Relaxed surfaces of Ga4Co2Ni5Sb4 (R-3m)

Miller indices refer to the conventional cell with roughly a = 4.0 Å, c = 49.3 Å. A slab's termination, or an adsorbate's site, needn't be the most stable one. Unless it was free, the lattice is the bulk crystal's, which may come from another functional.

A (0 1 -1 11) slab (6 Co, 12 Ga, 15 Ni and 12 Sb atoms), relaxed in RPBE:
45
Lattice="4.0719 0 0 2.036 21.1969 0 0 0 23.0043" pbc="T T F"
Ga 2.036 9.132 8.075
Sb 4.072 15.213 8.208
Sb 2.036 18.206 8.228
Ga 2.036 6.378 8.296
Co 4.072 7.704 8.281
Sb 4.072 0.247 8.377
Ga 4.072 12.222 8.64
Ni 2.036 13.611 8.664
Ni 4.072 19.876 8.776
Sb 2.036 3.387 9.003
Ni 4.072 5.136 9.021
Co 2.036 11.186 9.49
Ga 4.072 9.632 9.744
Ni 4.072 17.469 9.661
Ni 2.036 15.716 10.048
Ni 2.036 0.879 10.083
Ga 4.072 7.077 10.632
Co 2.036 5.478 10.718
Sb 2.036 13.263 11.234
Ga 4.072 4.326 11.345
Ni 4.072 11.52 11.338
Sb 4.072 19.628 11.253
Ni 2.036 17.813 11.502
Ni 2.036 2.91 11.666
Ga 2.036 10.103 11.659
Sb 4.072 1.166 11.771
Sb 4.072 15.999 11.751
Co 4.072 8.952 12.286
Ga 2.036 7.353 12.372
Ni 4.072 13.551 12.921
Ni 2.036 19.911 12.956
Ga 2.036 4.797 13.26
Ni 4.072 18.157 13.343
Co 4.072 3.244 13.514
Ni 2.036 9.294 13.983
Sb 4.072 11.043 14.001
Ni 4.072 15.751 14.229
Ni 4.072 0.818 14.34
Ga 2.036 2.208 14.364
Sb 2.036 14.183 14.628
Co 2.036 6.726 14.723
Ga 4.072 8.052 14.708
Sb 2.036 17.42 14.776
Sb 4.072 20.414 14.796
Ga 4.072 5.298 14.929

A (0 1 -1 11) slab with C added as an adsorbate (1 C, 12 Co, 24 Ga, 30 Ni and 24 Sb atoms), relaxed in RPBE with the first 58 atoms held:
91
Lattice="8.1438 0 0 2.036 21.1969 0 0 0 23.0043" pbc="T T F"
Ga 2.036 9.132 6.825
Ga 6.108 9.132 6.825
Ga 2.036 6.378 7.046
Ga 6.108 6.378 7.046
Co 4.072 7.704 7.031
Co 8.144 7.704 7.031
Sb 4.072 15.213 6.958
Sb 8.144 15.213 6.958
Sb 2.036 18.206 6.978
Sb 6.108 18.206 6.978
Sb 4.072 0.247 7.127
Sb 8.144 0.247 7.127
Ga 4.072 12.222 7.39
Ga 8.144 12.222 7.39
Ni 2.036 13.611 7.414
Ni 6.108 13.611 7.414
Ni 4.072 19.876 7.526
Ni 8.144 19.876 7.526
Sb 2.036 3.387 7.753
Sb 6.108 3.387 7.753
Ni 4.072 5.136 7.771
Ni 8.144 5.136 7.771
Co 2.036 11.186 8.24
Co 6.108 11.186 8.24
Ni 4.072 17.469 8.411
Ni 8.144 17.469 8.411
Ga 4.072 9.632 8.494
Ga 8.144 9.632 8.494
Ni 2.036 0.879 8.833
Ni 6.108 0.879 8.833
Ni 2.036 15.716 8.798
Ni 6.108 15.716 8.798
Ga 4.072 7.077 9.382
Ga 8.144 7.077 9.382
Co 2.036 5.478 9.468
Co 6.108 5.478 9.468
Sb 2.036 13.263 9.984
Sb 6.108 13.263 9.984
Sb 4.072 19.628 10.003
Sb 8.144 19.628 10.003
Ga 4.072 4.326 10.095
Ga 8.144 4.326 10.095
Ni 4.072 11.52 10.088
Ni 8.144 11.52 10.088
Ni 2.036 17.813 10.252
Ni 6.108 17.813 10.252
Ni 2.036 2.91 10.416
Ni 6.108 2.91 10.416
Ga 2.036 10.103 10.409
Ga 6.108 10.103 10.409
Sb 4.072 1.166 10.521
Sb 8.144 1.166 10.521
Sb 4.072 15.999 10.501
Sb 8.144 15.999 10.501
Co 4.072 8.952 11.036
Co 8.144 8.952 11.036
Ga 2.036 7.353 11.122
Ga 6.108 7.353 11.122
Ni 4.072 13.598 11.636
Ni 8.144 13.551 11.671
Ni 2.036 19.897 11.703
Ni 6.108 19.869 11.698
Ga 2.072 4.819 12.01
Ga 6.073 4.819 12.009
Ni 4.061 18.145 12.09
Ni 8.155 18.148 12.091
Co 4.072 3.126 12.231
Co 8.144 3.293 12.295
Ni 1.984 9.302 12.717
Ni 6.16 9.302 12.717
Sb 4.071 11.148 12.732
Sb 8.144 11.051 12.751
Ni 4.072 15.754 12.987
Ni 8.144 15.751 12.979
Ni 4.073 0.743 13.086
Ni 8.145 0.803 13.085
Ga 2.017 2.168 13.063
Ga 6.128 2.169 13.063
Ga 8.144 7.944 13.391
Sb 2.032 14.189 13.389
Sb 6.111 14.192 13.39
Sb 2.034 17.411 13.549
Sb 6.109 17.418 13.524
Ga 8.144 5.33 13.65
Co 2.302 6.739 13.585
Co 5.842 6.738 13.586
Ga 4.072 8.517 13.55
Sb 4.064 20.385 13.55
Sb 8.154 20.385 13.552
Ga 4.074 4.705 13.87
C 4.072 6.634 14.103

A (0 1 -1 11) slab with C added as an adsorbate (1 C, 12 Co, 24 Ga, 30 Ni and 24 Sb atoms), relaxed in RPBE with the first 58 atoms held:
91
Lattice="8.1438 0 0 2.036 21.1969 0 0 0 23.0043" pbc="T T F"
Ga 2.036 9.132 6.825
Ga 6.108 9.132 6.825
Ga 2.036 6.378 7.046
Ga 6.108 6.378 7.046
Co 4.072 7.704 7.031
Co 8.144 7.704 7.031
Sb 4.072 15.213 6.958
Sb 8.144 15.213 6.958
Sb 2.036 18.206 6.978
Sb 6.108 18.206 6.978
Sb 4.072 0.247 7.127
Sb 8.144 0.247 7.127
Ga 4.072 12.222 7.39
Ga 8.144 12.222 7.39
Ni 2.036 13.611 7.414
Ni 6.108 13.611 7.414
Ni 4.072 19.876 7.526
Ni 8.144 19.876 7.526
Sb 2.036 3.387 7.753
Sb 6.108 3.387 7.753
Ni 4.072 5.136 7.771
Ni 8.144 5.136 7.771
Co 2.036 11.186 8.24
Co 6.108 11.186 8.24
Ni 4.072 17.469 8.411
Ni 8.144 17.469 8.411
Ga 4.072 9.632 8.494
Ga 8.144 9.632 8.494
Ni 2.036 0.879 8.833
Ni 6.108 0.879 8.833
Ni 2.036 15.716 8.798
Ni 6.108 15.716 8.798
Ga 4.072 7.077 9.382
Ga 8.144 7.077 9.382
Co 2.036 5.478 9.468
Co 6.108 5.478 9.468
Sb 2.036 13.263 9.984
Sb 6.108 13.263 9.984
Sb 4.072 19.628 10.003
Sb 8.144 19.628 10.003
Ga 4.072 4.326 10.095
Ga 8.144 4.326 10.095
Ni 4.072 11.52 10.088
Ni 8.144 11.52 10.088
Ni 2.036 17.813 10.252
Ni 6.108 17.813 10.252
Ni 2.036 2.91 10.416
Ni 6.108 2.91 10.416
Ga 2.036 10.103 10.409
Ga 6.108 10.103 10.409
Sb 4.072 1.166 10.521
Sb 8.144 1.166 10.521
Sb 4.072 15.999 10.501
Sb 8.144 15.999 10.501
Co 4.072 8.952 11.036
Co 8.144 8.952 11.036
Ga 2.036 7.353 11.122
Ga 6.108 7.353 11.122
Ni 4.084 13.567 11.658
Ni 8.132 13.567 11.658
Ni 2.038 19.901 11.701
Ni 6.107 19.9 11.702
Ga 2.038 4.796 11.991
Ga 6.109 4.806 11.953
Ni 4.068 18.154 12.092
Ni 8.147 18.156 12.092
Co 4.063 3.224 12.265
Co 8.156 3.223 12.264
Ni 2.038 9.453 12.747
Sb 4.137 11.079 12.732
Sb 8.082 11.078 12.732
Ni 6.11 9.265 12.752
Ni 4.069 15.754 12.98
Ni 8.146 15.754 12.98
Ni 4.08 0.801 13.089
Ni 8.138 0.801 13.088
Ga 2.037 2.181 13.112
Ga 6.109 2.211 13.099
Ga 4.088 7.929 13.408
Ga 8.137 7.928 13.406
Sb 2.036 14.177 13.365
Sb 6.108 14.185 13.389
Co 6.112 6.676 13.478
Sb 2.035 17.415 13.537
Sb 6.108 17.42 13.524
Sb 8.145 20.404 13.55
Sb 4.073 20.404 13.551
Ga 4.223 5.146 13.791
Ga 7.999 5.145 13.789
C 2.04 7.97 13.83
Co 2.039 6.227 13.918

A (0 1 -1 11) slab (12 Co, 24 Ga, 30 Ni and 24 Sb atoms), relaxed in RPBE with the first 58 atoms held:
90
Lattice="8.1438 0 0 2.036 21.1969 0 0 0 23.0043" pbc="T T F"
Ga 2.036 9.132 6.825
Ga 6.108 9.132 6.825
Ga 2.036 6.378 7.046
Ga 6.108 6.378 7.046
Co 4.072 7.704 7.031
Co 8.144 7.704 7.031
Sb 4.072 15.213 6.958
Sb 8.144 15.213 6.958
Sb 2.036 18.206 6.978
Sb 6.108 18.206 6.978
Sb 4.072 0.247 7.127
Sb 8.144 0.247 7.127
Ga 4.072 12.222 7.39
Ga 8.144 12.222 7.39
Ni 2.036 13.611 7.414
Ni 6.108 13.611 7.414
Ni 4.072 19.876 7.526
Ni 8.144 19.876 7.526
Sb 2.036 3.387 7.753
Sb 6.108 3.387 7.753
Ni 4.072 5.136 7.771
Ni 8.144 5.136 7.771
Co 2.036 11.186 8.24
Co 6.108 11.186 8.24
Ni 4.072 17.469 8.411
Ni 8.144 17.469 8.411
Ga 4.072 9.632 8.494
Ga 8.144 9.632 8.494
Ni 2.036 0.879 8.833
Ni 6.108 0.879 8.833
Ni 2.036 15.716 8.798
Ni 6.108 15.716 8.798
Ga 4.072 7.077 9.382
Ga 8.144 7.077 9.382
Co 2.036 5.478 9.468
Co 6.108 5.478 9.468
Sb 2.036 13.263 9.984
Sb 6.108 13.263 9.984
Sb 4.072 19.628 10.003
Sb 8.144 19.628 10.003
Ga 4.072 4.326 10.095
Ga 8.144 4.326 10.095
Ni 4.072 11.52 10.088
Ni 8.144 11.52 10.088
Ni 2.036 17.813 10.252
Ni 6.108 17.813 10.252
Ni 2.036 2.91 10.416
Ni 6.108 2.91 10.416
Ga 2.036 10.103 10.409
Ga 6.108 10.103 10.409
Sb 4.072 1.166 10.521
Sb 8.144 1.166 10.521
Sb 4.072 15.999 10.501
Sb 8.144 15.999 10.501
Co 4.072 8.952 11.036
Co 8.144 8.952 11.036
Ga 2.036 7.353 11.122
Ga 6.108 7.353 11.122
Ni 4.071 13.551 11.672
Ni 8.145 13.552 11.671
Ni 2.036 19.909 11.706
Ni 6.108 19.908 11.707
Ga 2.036 4.797 12.012
Ga 6.108 4.797 12.012
Ni 4.072 18.155 12.093
Ni 8.144 18.154 12.092
Co 4.071 3.242 12.267
Co 8.144 3.245 12.267
Ni 2.034 9.292 12.734
Ni 6.109 9.292 12.735
Sb 4.071 11.045 12.749
Sb 8.143 11.046 12.749
Ni 4.071 15.75 12.979
Ni 8.144 15.75 12.979
Ni 4.073 0.816 13.092
Ni 8.144 0.817 13.091
Ga 2.036 2.204 13.112
Ga 6.108 2.205 13.112
Sb 2.036 14.176 13.384
Sb 6.108 14.177 13.385
Co 2.036 6.73 13.472
Co 6.107 6.73 13.472
Ga 4.071 8.056 13.458
Ga 8.143 8.052 13.46
Sb 2.036 17.417 13.526
Sb 6.108 17.417 13.526
Sb 4.072 20.413 13.549
Sb 8.145 20.411 13.55
Ga 4.072 5.293 13.684
Ga 8.144 5.296 13.681
